Relaxed point defects in Pr2SiO4Te (Pbcm)

Each is one defect in a periodic cell, named by the atoms that it adds and removes. Nearby atoms may have rearranged, and its site needn't be the most stable one. Unless it was free, the lattice is the bulk crystal's, which may come from another functional.

Si in place of one O atom (O31Pr16Si9Te8, charge +6), loosely relaxed in r2SCAN:
64
Lattice="6.3732 -7.2942 0 -6.3732 -7.2942 0 0 0 -11.302" pbc="T T T"
Si -0.681 -9.08 -11.278
Pr -3.74 -9.347 -11.162
Si -0.591 -1.828 -11.192
Si 0.766 -12.478 -11.007
O -1.663 -2.988 -11.044
O 1.794 -6.667 -10.906
O -1.603 -10.369 -10.841
O -0.294 -5.353 -10.076
O 0.327 -8.924 -9.988
O 0.411 -1.769 -9.92
O -0.316 -12.516 -9.82
Te 3.666 -8.263 -8.585
Te -3.499 -5.025 -8.563
Te -2.837 -7.742 -8.468
Pr 0.762 -7.005 -8.492
Te 2.631 -4.109 -8.501
Pr -0.637 -3.523 -8.474
Pr -0.72 -10.595 -8.385
Pr -6.024 -7.14 -8.271
O 0.274 -1.843 -6.968
O -0.353 -12.546 -6.936
O 0.211 -8.868 -6.933
O -0.316 -5.393 -6.932
O -1.786 -10.261 -6.088
O 1.774 -6.691 -6.084
O -1.828 -3.168 -6.122
O -4.816 -6.767 -5.986
Si 0.67 -12.737 -5.652
Si 0.721 -5.512 -5.658
Si -0.798 -1.978 -5.742
Pr -3.986 -9.108 -5.599
Si -0.807 -9.032 -5.636
Pr 2.397 -9.038 -5.602
Pr 3.843 -5.319 -5.622
Pr -2.46 -5.419 -5.501
O 4.667 -7.925 -5.439
O 1.673 -11.5 -5.298
O 1.668 -4.231 -5.253
O -1.814 -7.825 -5.166
O -0.375 -12.865 -4.369
O 0.241 -9.229 -4.371
O 0.174 -2.092 -4.41
O -0.268 -5.677 -4.344
Pr 5.443 -7.653 -3.258
Pr 0.648 -11.157 -2.916
Pr 0.772 -3.998 -2.888
Te -2.56 -10.42 -2.781
Pr -0.73 -7.624 -2.811
Te 2.542 -6.821 -2.797
Te -2.551 -3.206 -2.825
Te -4.066 -6.825 -2.69
O 0.304 -9.272 -1.287
O -0.229 -5.657 -1.347
O -0.173 -12.791 -1.154
O 0.522 -1.631 -1.183
Si -5.792 -7.115 -0.819
O -1.708 -7.871 -0.378
O 1.668 -4.188 -0.439
O 5.256 -7.578 -0.314
Pr 2.439 -8.987 -0.166
Pr -2.321 -5.345 -0.233
O 1.82 -11.371 -0.136
Si 0.758 -5.484 -0.031
Pr 3.901 -5.376 -0.019

Si in place of one O atom (O31Pr16Si9Te8, charge -2), loosely relaxed in r2SCAN:
64
Lattice="6.3732 -7.2942 0 -6.3732 -7.2942 0 0 0 -11.302" pbc="T T T"
Pr 3.868 -5.614 -11.226
Si -0.701 -1.919 -11.242
Pr -3.817 -9.551 -11.056
O -1.592 -10.368 -10.905
O 1.644 -6.814 -10.904
O -1.804 -3.082 -10.852
O -0.42 -12.504 -9.984
O 0.312 -8.954 -10.007
O -0.313 -5.363 -10.038
O 0.251 -1.958 -9.889
Pr -5.74 -7.05 -8.557
Te 2.501 -11.567 -8.542
Pr -0.72 -10.64 -8.475
Te 3.761 -7.907 -8.502
Pr 0.694 -7.028 -8.497
Te -2.602 -7.903 -8.439
Te 2.592 -4.286 -8.445
Pr -0.825 -3.431 -8.445
O -0.281 -5.348 -6.959
O -0.349 -12.605 -6.945
O 0.304 -8.947 -6.942
O 0.285 -1.723 -6.934
O -4.703 -6.71 -6.079
O -1.696 -10.356 -6.029
O 1.717 -6.717 -6.046
O -1.714 -3.069 -6.022
Si 0.701 -12.75 -5.682
Pr -3.929 -9.081 -5.655
Si -0.733 -9.091 -5.668
Pr -2.496 -5.462 -5.747
Si 0.73 -5.477 -5.664
Pr 2.477 -9.087 -5.634
Pr 3.926 -5.463 -5.582
Si -0.735 -1.8 -5.637
O 4.641 -7.844 -5.359
O 1.657 -11.469 -5.336
O -1.706 -7.843 -5.283
O 1.689 -4.213 -5.281
O -0.286 -12.903 -4.364
O 0.285 -9.217 -4.374
O -0.293 -5.624 -4.385
O 0.285 -1.926 -4.343
Te -3.733 -6.51 -3.007
Pr 0.664 -11.133 -2.871
Te -2.658 -10.259 -2.857
Pr -0.756 -7.556 -2.833
Te 2.659 -6.733 -2.83
Pr 0.721 -3.971 -2.849
Te -2.591 -2.996 -2.84
Pr 5.925 -7.536 -2.565
O -0.574 -12.546 -1.333
O 0.298 -9.185 -1.34
O -0.291 -5.658 -1.343
O 0.191 -2.302 -1.258
O 1.547 -11.307 -0.441
O 4.727 -7.921 -0.352
O -1.648 -7.836 -0.402
O 1.733 -4.392 -0.422
Si 0.541 -12.554 -0.059
Si -4.815 -7.111 -0.097
Pr -2.506 -5.454 -0.138
Si -0.686 -9.074 -0.018
Pr 2.476 -9.142 -0.019
Si 0.684 -5.567 -0.025

Si in place of one O atom (O31Pr16Si9Te8, charge -4), loosely relaxed in r2SCAN:
64
Lattice="6.3732 -7.2942 0 -6.3732 -7.2942 0 0 0 -11.302" pbc="T T T"
Pr 3.783 -5.545 -11.254
Pr 2.453 -9.259 -11.221
Pr -2.291 -5.586 -11.057
O -1.732 -10.429 -10.865
O -4.642 -6.739 -10.91
O -1.669 -3.115 -10.921
O -0.268 -12.633 -10.012
O 0.268 -8.993 -10.049
O 0.139 -1.418 -10.024
Si 1.485 -4.174 -9.83
Pr 0.49 -6.621 -8.732
Te 2.523 -11.481 -8.474
Te -2.573 -7.82 -8.481
Te 3.657 -7.706 -8.545
Pr -5.67 -6.999 -8.474
Pr -0.913 -3.204 -8.469
Pr -0.596 -10.593 -8.438
Te 2.889 -4.068 -7.842
O -0.265 -12.63 -6.904
O 0.336 -8.95 -6.894
O -0.31 -5.19 -6.873
O 0.347 -1.616 -6.885
O -4.609 -6.685 -6.042
O 1.699 -6.679 -5.975
O -1.733 -2.972 -6.028
O -1.59 -10.381 -5.921
Si 0.764 -12.752 -5.64
Pr -3.886 -9.093 -5.569
Si -0.666 -9.094 -5.614
Pr 2.466 -8.965 -5.638
Si 0.71 -5.458 -5.621
Pr -2.456 -5.421 -5.644
Si -0.703 -1.767 -5.638
Pr 3.943 -5.43 -5.421
O 1.716 -11.486 -5.251
O 4.725 -7.79 -5.278
O -1.683 -7.868 -5.247
O 1.602 -4.195 -5.091
O -0.359 -5.682 -4.371
O -0.221 -12.918 -4.324
O 0.343 -9.23 -4.315
O 0.278 -1.931 -4.329
Te 2.605 -6.819 -2.985
Te -3.822 -6.761 -2.859
Pr 0.603 -4.007 -2.857
Te -2.589 -3.091 -2.874
Pr 0.756 -11.254 -2.802
Te -2.571 -10.432 -2.842
Pr -0.783 -7.638 -2.814
Pr 5.641 -7.599 -2.793
O -0.409 -5.747 -1.476
O -0.277 -12.973 -1.295
O 0.244 -9.367 -1.311
O 0.28 -2.008 -1.273
O 1.687 -4.572 -0.917
O 4.596 -7.937 -0.5
O 1.672 -11.538 -0.424
O -1.747 -7.98 -0.438
Si 0.711 -5.787 -0.167
Pr -3.949 -9.128 -0.058
O 1.798 -7.053 -0.114
Si 0.738 -12.803 -0.004
Si -0.755 -9.201 -0.01
Si -0.763 -1.815 -0.01

Si in place of one O atom (O31Pr16Si9Te8, charge +3, atomic moments summing to 0.6 μB), loosely relaxed in r2SCAN:
64
Lattice="6.3732 -7.2942 0 -6.3732 -7.2942 0 0 0 -11.302" pbc="T T T"
Si -0.61 -9.124 -11.277
Pr -2.379 -5.541 -11.253
Pr 2.51 -9.226 -11.227
Pr 3.835 -5.639 -11.174
Si -0.678 -1.703 -11.198
Pr -3.66 -9.602 -10.901
O 1.668 -6.774 -10.91
O -1.517 -3.058 -10.926
O -1.48 -10.453 -10.836
O -0.27 -12.776 -10.037
O 0.383 -8.975 -9.967
O -0.3 -5.356 -9.996
O 0.356 -1.556 -9.931
Te 2.596 -11.545 -8.556
Pr -0.637 -10.65 -8.453
Te 3.8 -7.886 -8.47
Te -2.601 -7.784 -8.499
Pr 0.723 -7.009 -8.464
Pr -0.686 -3.35 -8.458
Te 2.595 -4.232 -8.418
Pr -5.71 -7.001 -8.336
O -0.29 -12.574 -6.919
O 0.274 -8.932 -6.931
O -0.293 -5.297 -6.946
O 0.292 -1.672 -6.904
O -1.722 -10.325 -6.033
O -4.674 -6.686 -5.995
O 1.708 -6.686 -6.049
O -1.725 -3.057 -6.044
Pr -3.925 -9.123 -5.654
Pr -2.445 -5.431 -5.737
Pr 3.892 -5.425 -5.663
Si 0.725 -12.719 -5.624
Si -0.754 -9.066 -5.645
Pr 2.457 -9.076 -5.645
Si 0.718 -5.45 -5.645
Si -0.744 -1.819 -5.627
O 4.65 -7.849 -5.254
O 1.716 -11.481 -5.239
O -1.737 -7.823 -5.23
O 1.68 -4.188 -5.239
O -0.314 -12.865 -4.351
O 0.282 -9.218 -4.359
O -0.312 -5.597 -4.361
O 0.258 -1.936 -4.319
Pr 0.664 -11.124 -2.872
Pr 5.476 -7.507 -2.916
Te -3.834 -6.764 -2.886
Pr 0.676 -3.916 -2.85
Te -2.668 -10.227 -2.769
Pr -0.64 -7.564 -2.801
Te 2.535 -6.599 -2.832
Te -2.559 -3.09 -2.767
O -0.614 -12.624 -1.389
O 0.394 -9.263 -1.276
O -0.329 -5.635 -1.287
O 0.494 -1.528 -1.149
Si -4.85 -7.392 -0.765
O 1.674 -11.623 -0.424
O -1.62 -7.914 -0.366
O 4.648 -7.852 -0.385
O 1.646 -4.265 -0.395
Si 0.498 -12.711 -0.176
Si 0.695 -5.526 0.001

Si in place of one O atom (O31Pr16Si9Te8, charge +1, atomic moments summing to 0.5 μB), loosely relaxed in r2SCAN:
64
Lattice="6.3732 -7.2942 0 -6.3732 -7.2942 0 0 0 -11.302" pbc="T T T"
Pr 2.493 -9.157 -11.286
Si -0.648 -9.089 -11.282
Si -0.667 -1.861 -11.286
Pr 3.897 -5.66 -11.187
Pr -2.357 -5.426 -11.245
Pr -3.736 -9.622 -11.01
O -1.515 -10.422 -10.859
O 1.684 -6.818 -10.884
O -1.671 -3.069 -10.828
O -0.28 -12.686 -10.001
O 0.35 -8.956 -9.971
O -0.244 -5.333 -10.001
O 0.339 -1.666 -9.987
Te 2.574 -11.558 -8.518
Pr -0.665 -10.641 -8.459
Te 3.803 -7.876 -8.472
Te -2.607 -7.83 -8.512
Pr 0.73 -7.009 -8.46
Pr -0.709 -3.341 -8.452
Pr -5.706 -7.003 -8.392
Te 2.607 -4.25 -8.421
O -0.305 -12.612 -6.919
O 0.28 -8.918 -6.935
O -0.3 -5.305 -6.947
O 0.288 -1.653 -6.921
O -1.711 -3.047 -6.051
O -1.703 -10.326 -6.045
O -4.666 -6.69 -5.978
O 1.704 -6.695 -6.047
Pr -3.916 -9.123 -5.667
Si -0.756 -9.051 -5.656
Pr -2.463 -5.416 -5.71
Si 0.714 -12.731 -5.623
Pr 2.458 -9.054 -5.597
Si 0.715 -5.457 -5.649
Pr 3.903 -5.43 -5.587
Si -0.734 -1.803 -5.627
O 1.677 -11.463 -5.27
O -1.757 -7.813 -5.266
O 1.688 -4.204 -5.257
O 4.665 -7.845 -5.239
O 0.267 -9.181 -4.367
O -0.314 -5.61 -4.37
O -0.314 -12.885 -4.342
O 0.291 -1.945 -4.345
Pr 0.609 -11.099 -2.863
Te -2.643 -10.22 -2.835
Pr -0.724 -7.552 -2.797
Pr 5.621 -7.594 -2.796
Te 2.577 -6.733 -2.827
Te -3.855 -6.522 -2.814
Pr 0.73 -3.941 -2.833
Te -2.593 -3.089 -2.815
O -0.574 -12.597 -1.344
O 0.336 -9.188 -1.3
O -0.293 -5.637 -1.282
O 0.26 -2.15 -1.297
Si -4.664 -7.156 -0.564
O 1.589 -11.364 -0.395
O -1.639 -7.863 -0.362
O 4.746 -7.894 -0.405
O 1.77 -4.384 -0.417
Si 0.558 -12.589 -0.124
Si 0.738 -5.565 -0.004

Si in place of one O atom (O31Pr16Si9Te8, charge +5, atomic moments summing to 0.6 μB), loosely relaxed in r2SCAN:
64
Lattice="6.3732 -7.2942 0 -6.3732 -7.2942 0 0 0 -11.302" pbc="T T T"
Si -0.679 -9.086 -11.284
Pr 3.913 -5.411 -11.279
Si -0.577 -1.833 -11.191
Pr -3.733 -9.365 -11.099
Si 0.802 -12.465 -10.961
O -1.648 -2.996 -11.026
O -1.592 -10.384 -10.852
O 1.766 -6.683 -10.908
O -0.3 -5.34 -10.067
O 0.338 -8.934 -10
O 0.419 -1.761 -9.91
O -0.358 -12.528 -9.833
Te 3.741 -8.092 -8.595
Te -3.733 -4.611 -8.606
Te -2.736 -7.662 -8.503
Pr 0.747 -7.003 -8.493
Te 2.6 -4.165 -8.492
Pr -0.683 -3.49 -8.486
Pr -0.742 -10.587 -8.389
Pr -5.909 -7.094 -8.284
O 0.272 -1.813 -6.98
O -0.353 -12.567 -6.909
O 0.22 -8.886 -6.919
O -0.316 -5.378 -6.943
O -1.774 -10.294 -6.073
O 1.752 -6.712 -6.075
O -1.817 -3.166 -6.146
O -4.785 -6.759 -5.984
Pr -3.969 -9.148 -5.659
Si 0.712 -5.518 -5.659
Si -0.795 -1.97 -5.749
Si 0.669 -12.75 -5.625
Si -0.799 -9.058 -5.625
Pr 2.396 -9.079 -5.623
Pr -2.479 -5.473 -5.628
Pr 3.847 -5.367 -5.635
O 4.647 -7.943 -5.415
O 1.676 -11.523 -5.25
O -1.815 -7.848 -5.174
O 1.67 -4.249 -5.246
O 0.245 -9.245 -4.359
O -0.292 -5.683 -4.359
O 0.189 -2.091 -4.426
O -0.373 -12.899 -4.346
Pr 5.443 -7.683 -3.228
Pr 0.669 -11.179 -2.858
Pr 0.758 -4.004 -2.884
Te -2.559 -10.425 -2.785
Pr -0.74 -7.622 -2.815
Te 2.547 -6.836 -2.784
Te -2.545 -3.208 -2.824
Te -4.05 -6.823 -2.695
O 0.307 -9.252 -1.294
O -0.254 -5.657 -1.332
O 0.55 -1.656 -1.171
O -0.171 -12.812 -1.126
Si -5.775 -7.104 -0.822
O -1.713 -7.884 -0.384
O 1.672 -4.201 -0.434
O 1.784 -11.373 -0.306
O 5.267 -7.597 -0.337
Pr -2.344 -5.395 -0.153
Pr 2.445 -9.011 -0.131
Si 0.748 -5.485 -0.028

Si in place of one O atom (O31Pr16Si9Te8, charge -1, atomic moments summing to 0.5 μB), loosely relaxed in r2SCAN:
64
Lattice="6.3732 -7.2942 0 -6.3732 -7.2942 0 0 0 -11.302" pbc="T T T"
Si -0.705 -1.918 -11.27
Pr 3.876 -5.634 -11.216
Pr -3.797 -9.578 -11.045
O -1.573 -10.397 -10.887
O 1.65 -6.82 -10.896
O -1.781 -3.079 -10.829
O -0.365 -12.579 -9.994
O 0.319 -8.961 -9.998
O -0.288 -5.347 -10.025
O 0.275 -1.844 -9.938
Te 2.531 -11.582 -8.528
Pr -0.701 -10.65 -8.474
Te -2.607 -7.892 -8.471
Te 3.773 -7.892 -8.497
Pr -5.705 -7.028 -8.522
Pr 0.701 -7.024 -8.488
Te 2.593 -4.271 -8.44
Pr -0.784 -3.392 -8.449
O -0.301 -5.338 -6.956
O -0.329 -12.628 -6.946
O 0.288 -8.939 -6.945
O 0.279 -1.683 -6.942
O 1.705 -6.715 -6.053
O -1.697 -10.355 -6.042
O -4.682 -6.709 -6.036
O -1.713 -3.057 -6.043
Si 0.704 -12.754 -5.665
Pr -3.929 -9.106 -5.67
Si -0.749 -9.079 -5.669
Si 0.717 -5.477 -5.666
Pr -2.494 -5.439 -5.696
Pr 2.466 -9.072 -5.621
Pr 3.915 -5.46 -5.586
Si -0.738 -1.794 -5.642
O 1.656 -11.472 -5.315
O -1.74 -7.84 -5.278
O 4.646 -7.84 -5.319
O 1.681 -4.218 -5.281
O -0.299 -12.902 -4.361
O 0.271 -9.202 -4.377
O -0.304 -5.631 -4.383
O 0.286 -1.936 -4.356
Pr 0.637 -11.12 -2.877
Te -2.661 -10.255 -2.862
Te -3.781 -6.52 -2.884
Pr 0.72 -3.974 -2.853
Pr -0.762 -7.56 -2.819
Te 2.624 -6.741 -2.832
Te -2.599 -3.03 -2.85
Pr 5.807 -7.571 -2.65
O -0.596 -12.53 -1.338
O 0.298 -9.185 -1.331
O -0.298 -5.66 -1.319
O 0.174 -2.317 -1.279
O 1.554 -11.311 -0.428
O -1.663 -7.86 -0.385
O 4.73 -7.92 -0.375
O 1.751 -4.398 -0.422
Si -4.789 -7.124 -0.345
Si 0.542 -12.555 -0.097
Si -0.682 -9.088 -0.006
Pr 2.473 -9.14 -0.021
Si 0.7 -5.568 -0.019
Pr -2.454 -5.445 -0.049

Si in place of one O atom (O31Pr16Si9Te8, charge -3, atomic moments summing to 0.5 μB), loosely relaxed in r2SCAN:
64
Lattice="6.3732 -7.2942 0 -6.3732 -7.2942 0 0 0 -11.302" pbc="T T T"
Si 0.73 -12.792 -11.301
Si -0.752 -1.814 -11.295
Pr 2.454 -9.25 -11.234
Pr -2.353 -5.588 -11.157
O -1.73 -10.426 -10.865
O -4.641 -6.724 -10.9
O -1.652 -3.117 -10.888
O -0.267 -12.619 -10.004
O 0.276 -8.997 -10.044
O 0.147 -1.417 -10
Si 1.521 -4.185 -9.848
Pr 0.569 -6.666 -8.726
Te 2.554 -11.461 -8.469
Te -2.553 -7.81 -8.494
Te 3.678 -7.701 -8.539
Pr -5.657 -6.969 -8.47
Pr -0.86 -3.213 -8.456
Pr -0.605 -10.604 -8.445
Te 2.854 -4.022 -7.818
O -0.263 -12.625 -6.904
O 0.333 -8.952 -6.905
O -0.316 -5.225 -6.897
O 0.316 -1.599 -6.909
O -4.612 -6.688 -6.032
O 1.697 -6.686 -5.982
O -1.717 -2.985 -6.024
O -1.596 -10.383 -5.925
Si 0.76 -12.754 -5.633
Pr -3.882 -9.086 -5.569
Si -0.668 -9.098 -5.623
Pr 2.464 -8.981 -5.649
Si 0.701 -5.468 -5.629
Pr -2.461 -5.422 -5.627
Si -0.707 -1.762 -5.638
Pr 3.934 -5.436 -5.429
O 4.709 -7.798 -5.268
O 1.714 -11.49 -5.243
O -1.687 -7.875 -5.246
O 1.588 -4.202 -5.094
O -0.364 -5.687 -4.376
O -0.227 -12.926 -4.319
O 0.345 -9.238 -4.326
O 0.29 -1.915 -4.339
Te 2.593 -6.828 -2.969
Pr 0.595 -4.005 -2.864
Te -2.576 -3.095 -2.861
Pr 0.748 -11.251 -2.808
Te -2.581 -10.433 -2.837
Pr -0.772 -7.652 -2.827
Pr 5.645 -7.604 -2.788
Te -3.807 -6.749 -2.837
O -0.439 -5.751 -1.474
O -0.28 -12.967 -1.29
O 0.251 -9.369 -1.308
O 0.288 -2 -1.26
O 1.654 -4.569 -0.905
O 4.599 -7.941 -0.487
O 1.689 -11.544 -0.42
O -1.741 -7.975 -0.44
Si 0.672 -5.779 -0.165
Pr -3.938 -9.122 -0.055
O 1.757 -7.042 -0.076
Si -0.75 -9.199 -0.007
Pr 3.774 -5.548 -0.022

Si in place of one Te atom (O32Pr16Si9Te7, charge -2), relaxed in r2SCAN:
64
Lattice="6.3732 -7.2942 0 -6.3732 -7.2942 0 0 0 -11.302" pbc="T T T"
Pr -3.9 -9.139 -11.289
Pr 3.891 -5.501 -11.284
Pr 2.485 -9.257 -11.138
Pr -2.511 -5.48 -11.142
O -1.666 -10.381 -10.924
O -4.692 -6.741 -10.931
O 1.699 -6.708 -10.899
O -1.65 -3.083 -10.938
O -0.323 -12.659 -10.045
O 0.291 -8.932 -10.017
O -0.288 -5.322 -10.007
O 0.31 -1.661 -10.024
Si 2.592 -11.496 -8.486
Pr -0.526 -10.691 -8.483
Te -2.538 -7.876 -8.482
Te 3.819 -7.801 -8.486
Pr 0.735 -6.959 -8.485
Pr -5.581 -6.937 -8.484
Te 2.611 -4.173 -8.485
Pr -0.861 -3.356 -8.484
O 0.291 -8.931 -6.952
O -0.287 -5.321 -6.963
O -0.324 -12.657 -6.923
O 0.309 -1.658 -6.944
O 1.699 -6.707 -6.068
O -1.667 -10.38 -6.043
O -4.69 -6.741 -6.034
O -1.651 -3.082 -6.03
Pr 2.484 -9.255 -5.83
Pr -2.512 -5.479 -5.827
Pr -3.898 -9.139 -5.68
Si -0.716 -9.111 -5.658
Si 0.716 -5.467 -5.659
Pr 3.891 -5.499 -5.683
Si -0.701 -1.81 -5.658
Si 0.703 -12.788 -5.643
O -1.708 -7.871 -5.278
O 4.671 -7.873 -5.275
O 1.686 -4.208 -5.27
O 1.664 -11.535 -5.238
O -0.317 -12.926 -4.352
O 0.307 -9.251 -4.374
O -0.303 -5.619 -4.377
O 0.311 -1.954 -4.36
Pr 0.726 -11.215 -2.833
Te -2.583 -10.333 -2.833
Pr -0.725 -7.564 -2.833
Pr 5.632 -7.585 -2.833
Te -3.795 -6.685 -2.832
Te 2.591 -6.637 -2.832
Pr 0.691 -3.933 -2.833
Te -2.602 -3.017 -2.835
O -0.318 -12.924 -1.313
O 0.308 -9.25 -1.292
O -0.304 -5.62 -1.289
O 0.312 -1.954 -1.307
O 1.662 -11.533 -0.43
O -1.708 -7.872 -0.391
O 4.675 -7.874 -0.393
O 1.684 -4.21 -0.399
Si 0.703 -12.788 -0.024
Si -0.717 -9.111 -0.009
Si 0.715 -5.468 -0.007
Si -0.7 -1.812 -0.008

Si in place of one Te atom (O32Pr16Si9Te7, charge -1, atomic moments summing to 0.4 μB), relaxed in r2SCAN:
64
Lattice="6.3732 -7.2942 0 -6.3732 -7.2942 0 0 0 -11.302" pbc="T T T"
Pr 2.48 -9.173 -11.278
Pr -2.492 -5.446 -11.218
O -1.666 -3.078 -10.953
O -1.68 -10.358 -10.905
O -4.698 -6.728 -10.925
O 1.717 -6.711 -10.917
O -0.335 -12.649 -10.037
O 0.307 -8.951 -10.019
O -0.275 -5.326 -10.018
O 0.305 -1.667 -10.02
Pr -0.586 -10.688 -8.485
Te 3.746 -7.986 -8.481
Te -2.581 -7.786 -8.486
Pr -5.655 -6.979 -8.483
Pr 0.738 -6.977 -8.484
Si -3.707 -4.327 -8.488
Te 2.636 -4.218 -8.485
Pr -0.786 -3.397 -8.485
O -0.275 -5.324 -6.953
O -0.335 -12.647 -6.931
O 0.309 -8.951 -6.948
O 0.302 -1.668 -6.948
O -1.681 -10.358 -6.062
O -4.7 -6.73 -6.039
O 1.717 -6.709 -6.049
O -1.674 -3.076 -6.014
Pr -2.497 -5.446 -5.76
Si 0.704 -12.771 -5.652
Pr 2.48 -9.161 -5.675
Pr -3.901 -9.104 -5.666
Si -0.716 -9.104 -5.662
Si 0.726 -5.468 -5.652
Si -0.708 -1.815 -5.658
Pr 3.894 -5.454 -5.641
O -1.701 -7.862 -5.274
O 4.677 -7.865 -5.272
O 1.694 -4.208 -5.262
O 1.662 -11.514 -5.243
O -0.315 -12.915 -4.357
O 0.297 -9.248 -4.366
O -0.292 -5.618 -4.368
O 0.31 -1.957 -4.363
Pr 0.714 -11.228 -2.832
Te -2.578 -10.366 -2.834
Pr -0.737 -7.565 -2.834
Pr 5.652 -7.592 -2.834
Te -3.815 -6.718 -2.832
Te 2.583 -6.704 -2.834
Pr 0.706 -3.938 -2.834
Te -2.585 -3.061 -2.832
O -0.316 -12.917 -1.308
O 0.299 -9.247 -1.3
O -0.291 -5.62 -1.3
O 0.312 -1.955 -1.304
O 1.658 -11.515 -0.429
O -1.7 -7.862 -0.396
O 4.678 -7.866 -0.394
O 1.694 -4.21 -0.408
Si 0.704 -12.773 -0.014
Pr -3.901 -9.104 -0.003
Si -0.715 -9.104 -0.006
Si 0.727 -5.47 -0.014
Pr 3.894 -5.458 -0.024
Si -0.705 -1.814 -0.008

Si in place of one Pr atom (O32Pr15Si9Te8, charge +1), loosely relaxed in r2SCAN:
64
Lattice="6.3732 -7.2942 0 -6.3732 -7.2942 0 0 0 -11.302" pbc="T T T"
O -1.819 -10.277 -10.967
O 1.736 -6.732 -10.966
O -1.555 -3.077 -10.884
O -4.87 -6.696 -10.819
O -0.4 -12.38 -10.145
O 0.267 -9.002 -10.036
O -0.261 -5.369 -10.029
O 0.414 -1.576 -10.046
Si -5.5 -7.313 -9.229
Te -2.805 -7.757 -8.572
Te 2.69 -11.342 -8.478
Te 3.446 -8.632 -8.49
Pr 0.635 -7.1 -8.488
Te 2.7 -4.597 -8.51
Pr -0.736 -10.734 -8.45
Pr -0.447 -3.439 -8.446
O 0.225 -8.971 -6.958
O -0.3 -5.368 -6.947
O 0.324 -1.852 -6.9
O -0.321 -12.434 -6.845
O -1.85 -10.269 -6.093
O 1.715 -6.75 -6.048
O -1.751 -3.101 -5.966
O -4.581 -6.658 -5.899
Si 0.744 -12.744 -5.668
Si -0.804 -9.088 -5.679
Pr -3.981 -8.989 -5.681
Si 0.735 -5.502 -5.661
Si -0.741 -1.856 -5.661
Pr -2.48 -5.418 -5.565
Pr 3.948 -5.367 -5.571
Pr 2.427 -9.046 -5.467
O 4.673 -7.859 -5.333
O -1.732 -7.807 -5.275
O 1.681 -4.23 -5.273
O 1.71 -11.473 -5.21
O 0.208 -9.268 -4.377
O -0.28 -5.64 -4.357
O -0.262 -12.926 -4.337
O 0.265 -1.952 -4.335
Pr 0.723 -11.242 -2.882
Te -2.584 -10.417 -2.879
Pr 5.673 -7.563 -2.879
Pr 0.712 -3.944 -2.876
Pr -0.741 -7.586 -2.85
Te 2.555 -6.797 -2.843
Te -2.532 -3.103 -2.789
Te -3.801 -6.73 -2.732
O -0.286 -12.877 -1.36
O 0.257 -9.285 -1.323
O -0.273 -5.603 -1.314
O 0.304 -1.921 -1.323
O 1.742 -11.51 -0.426
O -1.664 -7.812 -0.44
O 1.691 -4.189 -0.406
O 4.694 -7.824 -0.319
Pr -3.844 -9.049 -0.229
Pr 2.435 -9.017 -0.211
Pr 3.906 -5.352 -0.156
Pr -2.4 -5.38 -0.059
Si 0.657 -12.649 -0.028
Si -0.746 -9.101 -0.019
Si 0.753 -5.477 -0.024
Si -0.691 -1.784 -0.023
